Relaxed structures from a DFT study of atomic S adsorbed on TiN(111), with a full layer of NH in the places of the next N

They can include metastable forms and reference structures, such as a clean host or a free molecule. Learned potentials proposed many of the starting structures, and made any amorphous part.

A slab (H12N48O12STi48), relaxed in rev-vdW-DF2 with the first 48 atoms held:
121
Lattice="10.362 0 0 -5.181 8.9737 0 0 0 27.0378" pbc="T T F"
O 1.727 0 5.007
O 6.908 0 5.007
O -0.863 1.496 5.007
O 4.317 1.496 5.007
O 1.727 2.991 5.007
O 6.908 2.991 5.007
O -0.863 4.487 5.007
O 4.317 4.487 5.007
O -3.454 5.982 5.007
O 1.727 5.982 5.007
O -0.863 7.479 5.007
O 4.317 7.479 5.007
Ti 3.454 0 5.958
Ti 8.635 0 5.958
Ti 0.863 1.496 5.958
Ti 6.045 1.496 5.958
Ti -1.727 2.991 5.958
Ti 3.454 2.991 5.958
Ti 0.863 4.487 5.958
Ti 6.045 4.487 5.958
Ti -1.727 5.982 5.958
Ti 3.454 5.982 5.958
Ti -4.317 7.479 5.958
Ti 0.863 7.479 5.958
N 0 0 7.18
N 5.181 0 7.18
N 2.591 1.496 7.18
N 7.772 1.496 7.18
N 0 2.991 7.18
N 5.181 2.991 7.18
N -2.591 4.487 7.18
N 2.591 4.487 7.18
N 0 5.982 7.18
N 5.181 5.982 7.18
N -2.591 7.479 7.18
N 2.591 7.479 7.18
Ti 1.727 0 8.401
Ti 6.908 0 8.401
Ti -0.863 1.496 8.401
Ti 4.317 1.496 8.401
Ti 1.727 2.991 8.401
Ti 6.908 2.991 8.401
Ti -0.863 4.487 8.401
Ti 4.317 4.487 8.401
Ti -3.454 5.982 8.401
Ti 1.727 5.982 8.401
Ti -0.863 7.479 8.401
Ti 4.317 7.479 8.401
N 0.864 1.488 9.625
N 6.045 1.497 9.621
N -1.721 2.982 9.611
N 3.461 3.004 9.611
N 0.864 4.488 9.621
N 6.045 4.495 9.625
N -1.733 5.989 9.625
N 3.46 5.987 9.625
N -4.317 7.479 9.626
N 0.852 7.479 9.611
N -1.734 8.971 9.625
N 3.462 8.972 9.625
Ti 2.612 1.534 10.817
Ti 7.783 1.493 10.842
Ti 0 2.981 10.84
Ti 5.181 3.005 10.841
Ti -2.57 4.455 10.816
Ti 2.602 4.494 10.841
Ti -0.009 5.991 10.842
Ti 2.553 7.48 10.816
Ti -0.009 8.969 10.84
Ti 5.205 6.024 10.896
Ti -2.631 7.481 10.893
Ti -5.158 8.941 10.893
N 1.743 0.027 12.05
N -3.437 5.957 12.049
N 4.287 7.481 12.049
N -0.859 1.492 12.06
N 4.313 1.496 12.057
N 1.729 2.987 12.057
N 6.911 2.999 12.057
N -0.868 4.49 12.057
N 4.322 4.494 12.06
N 1.732 5.989 12.057
N -0.869 7.48 12.06
N 1.732 8.972 12.057
Ti 0.879 1.458 13.27
Ti 6.049 1.499 13.289
Ti -1.72 2.99 13.315
Ti 3.46 3.002 13.319
Ti 0.864 4.492 13.289
Ti 6.061 4.533 13.271
Ti -1.769 5.998 13.27
Ti 3.486 6.02 13.271
Ti 0.859 7.484 13.315
Ti 3.489 8.945 13.27
Ti -1.768 8.969 13.269
N 5.191 0.009 14.355
N 2.596 1.505 14.366
N 7.763 1.502 14.355
N 0.003 3.004 14.355
N 5.183 2.984 14.355
N -2.587 4.483 14.366
N 2.583 4.485 14.355
N 0.009 5.979 14.355
N 2.585 7.48 14.366
N -0.077 0.14 14.526
N 5.104 5.85 14.523
N -2.431 7.481 14.526
Ti -4.315 7.482 15.107
H 5.164 0.055 15.379
H -0.351 0.61 15.399
H 7.727 1.45 15.378
H 2.566 1.454 15.39
H 0.055 3.004 15.379
H 5.238 2.97 15.378
H 2.544 4.526 15.378
H 7.747 4.524 15.39
H 4.831 5.377 15.394
H -0.018 5.922 15.378
H -1.886 7.479 15.398
H 2.635 7.475 15.39
S -4.316 7.48 17.24

A slab (H12N48O12STi48), relaxed in vdW-DF2 with the first 48 atoms held:
121
Lattice="10.6041 0 0 -5.3021 9.1834 0 0 0 27.6696" pbc="T T F"
O 1.768 0 5.124
O 7.069 0 5.124
O -0.883 1.531 5.124
O 4.418 1.531 5.124
O 1.768 3.061 5.124
O 7.069 3.061 5.124
O -0.883 4.592 5.124
O 4.418 4.592 5.124
O -3.535 6.122 5.124
O 1.768 6.122 5.124
O -0.883 7.653 5.124
O 4.418 7.653 5.124
Ti 3.534 0 6.098
Ti 8.837 0 6.098
Ti 0.883 1.531 6.098
Ti 6.186 1.531 6.098
Ti -1.768 3.061 6.098
Ti 3.534 3.061 6.098
Ti 0.883 4.592 6.098
Ti 6.186 4.592 6.098
Ti -1.768 6.122 6.098
Ti 3.534 6.122 6.098
Ti -4.418 7.653 6.098
Ti 0.883 7.653 6.098
N 0 0 7.348
N 5.302 0 7.348
N 2.651 1.531 7.348
N 7.953 1.531 7.348
N 0 3.061 7.348
N 5.302 3.061 7.348
N -2.651 4.592 7.348
N 2.651 4.592 7.348
N 0 6.122 7.348
N 5.302 6.122 7.348
N -2.651 7.653 7.348
N 2.651 7.653 7.348
Ti 1.768 0 8.597
Ti 7.069 0 8.597
Ti -0.883 1.531 8.597
Ti 4.418 1.531 8.597
Ti 1.768 3.061 8.597
Ti 7.069 3.061 8.597
Ti -0.883 4.592 8.597
Ti 4.418 4.592 8.597
Ti -3.535 6.122 8.597
Ti 1.768 6.122 8.597
Ti -0.883 7.653 8.597
Ti 4.418 7.653 8.597
N 0.885 1.523 9.848
N 6.186 1.531 9.846
N -1.76 3.05 9.834
N 3.543 3.075 9.834
N 0.884 4.593 9.846
N 6.188 4.599 9.848
N -1.773 6.127 9.848
N 3.54 6.128 9.848
N 0.87 7.654 9.834
N -1.774 9.181 9.848
N 3.541 9.181 9.848
N -4.418 7.654 9.85
Ti 7.971 1.525 11.094
Ti 2.679 1.58 11.064
Ti 0 3.044 11.093
Ti 5.302 3.08 11.092
Ti -2.624 4.547 11.064
Ti 2.668 4.601 11.092
Ti -0.013 6.135 11.094
Ti 2.599 7.654 11.064
Ti -0.014 9.175 11.093
Ti 5.333 6.176 11.164
Ti -2.706 7.656 11.161
Ti -5.272 9.137 11.161
N 1.792 0.042 12.32
N -0.879 1.525 12.34
N 4.414 1.533 12.332
N 1.771 3.058 12.332
N 7.074 3.066 12.333
N -0.888 4.591 12.334
N 4.423 4.6 12.339
N -3.51 6.082 12.319
N 1.769 6.129 12.333
N -0.891 7.654 12.34
N 4.37 7.654 12.319
N 1.769 9.18 12.334
Ti 0.899 1.478 13.577
Ti 6.19 1.533 13.603
Ti -1.761 3.061 13.649
Ti 3.54 3.07 13.646
Ti 0.883 4.597 13.603
Ti 6.201 4.65 13.578
Ti -1.821 6.144 13.576
Ti 3.577 6.165 13.578
Ti 0.88 7.658 13.649
Ti 3.58 9.148 13.576
Ti -1.82 9.171 13.577
N 5.312 0.008 14.668
N 2.656 1.539 14.678
N 7.944 1.538 14.667
N 0.002 3.074 14.668
N 5.302 3.053 14.665
N -2.648 4.587 14.679
N 2.643 4.588 14.665
N 0.01 6.118 14.667
N 2.645 7.654 14.679
N -0.07 0.125 14.854
N 5.233 6.003 14.851
N -2.508 7.655 14.853
Ti -4.417 7.656 15.491
H 5.276 0.06 15.686
H 10.251 0.61 15.709
H 2.633 1.5 15.697
H 7.913 1.478 15.685
H 5.362 3.049 15.684
H 0.064 3.068 15.686
H 2.61 4.637 15.684
H 7.93 4.628 15.698
H 4.952 5.516 15.707
H -0.026 6.061 15.685
H -1.946 7.652 15.708
H 2.694 7.651 15.697
S -4.418 7.652 17.643

A slab (H12N48O12STi48), relaxed in RPBE with the first 48 atoms held:
121
Lattice="10.4686 0 0 -5.2343 9.066 0 0 0 27.3159" pbc="T T F"
O 1.745 0 5.059
O 6.979 0 5.059
O -0.872 1.512 5.059
O 4.361 1.512 5.059
O 1.745 3.022 5.059
O 6.979 3.022 5.059
O -0.872 4.533 5.059
O 4.361 4.533 5.059
O -3.489 6.044 5.059
O 1.745 6.044 5.059
O -0.872 7.555 5.059
O 4.361 7.555 5.059
Ti 3.489 0 6.02
Ti 8.724 0 6.02
Ti 0.872 1.512 6.02
Ti 6.107 1.512 6.02
Ti -1.745 3.022 6.02
Ti 3.489 3.022 6.02
Ti 0.872 4.533 6.02
Ti 6.107 4.533 6.02
Ti -1.745 6.044 6.02
Ti 3.489 6.044 6.02
Ti -4.361 7.555 6.02
Ti 0.872 7.555 6.02
N 0 0 7.254
N 5.234 0 7.254
N 2.617 1.512 7.254
N 7.852 1.512 7.254
N 0 3.022 7.254
N 5.234 3.022 7.254
N -2.617 4.533 7.254
N 2.617 4.533 7.254
N 0 6.044 7.254
N 5.234 6.044 7.254
N -2.617 7.555 7.254
N 2.617 7.555 7.254
Ti 1.745 0 8.487
Ti 6.979 0 8.487
Ti -0.872 1.512 8.487
Ti 4.361 1.512 8.487
Ti 1.745 3.022 8.487
Ti 6.979 3.022 8.487
Ti -0.872 4.533 8.487
Ti 4.361 4.533 8.487
Ti -3.489 6.044 8.487
Ti 1.745 6.044 8.487
Ti -0.872 7.555 8.487
Ti 4.361 7.555 8.487
N 0.873 1.504 9.723
N 6.108 1.512 9.72
N -1.738 3.012 9.71
N 3.497 3.035 9.71
N 0.873 4.535 9.72
N 6.108 4.54 9.724
N -1.75 6.05 9.723
N 3.495 6.049 9.724
N -4.361 7.556 9.727
N 0.86 7.556 9.71
N -1.751 9.064 9.723
N 3.497 9.064 9.723
Ti 2.641 1.552 10.927
Ti -2.595 4.499 10.926
Ti 2.576 7.557 10.926
Ti 7.865 1.507 10.954
Ti 0.001 3.01 10.952
Ti 5.235 3.038 10.953
Ti 2.631 4.542 10.953
Ti -0.011 6.054 10.954
Ti 5.26 6.089 11.013
Ti -2.66 7.559 11.009
Ti -5.21 9.031 11.009
Ti -0.011 9.061 10.952
N 1.763 0.033 12.171
N -0.866 1.505 12.185
N 4.357 1.512 12.179
N 1.747 3.018 12.179
N 6.982 3.03 12.179
N -0.877 4.537 12.179
N 4.368 4.544 12.185
N -3.47 6.015 12.17
N 1.75 6.051 12.179
N -0.881 7.557 12.185
N 4.326 7.558 12.17
N 1.75 9.064 12.179
Ti 0.889 1.471 13.408
Ti 6.112 1.515 13.427
Ti 0.873 4.54 13.427
Ti 6.124 4.583 13.41
Ti -1.79 6.062 13.408
Ti 3.524 6.085 13.41
Ti 3.527 9.036 13.408
Ti -1.788 9.061 13.408
Ti -1.737 3.022 13.453
Ti 3.496 3.033 13.457
Ti 0.868 7.561 13.453
N 5.246 0.01 14.494
N 2.624 1.523 14.505
N 7.842 1.52 14.494
N 0.002 3.037 14.494
N 5.235 3.013 14.494
N -2.612 4.528 14.505
N 2.609 4.53 14.494
N 0.012 6.04 14.494
N 2.61 7.557 14.504
N -0.071 0.131 14.681
N 5.163 5.921 14.678
N -2.468 7.559 14.681
Ti -4.359 7.559 15.307
H 5.221 0.051 15.514
H -0.351 0.613 15.542
H 2.6 1.481 15.525
H 7.811 1.472 15.514
H 0.05 3.036 15.514
H 5.286 3.002 15.514
H 2.574 4.568 15.514
H 7.834 4.56 15.525
H 4.883 5.437 15.538
H -0.014 5.99 15.514
H -1.911 7.558 15.542
H 2.648 7.553 15.525
S -4.359 7.558 17.452
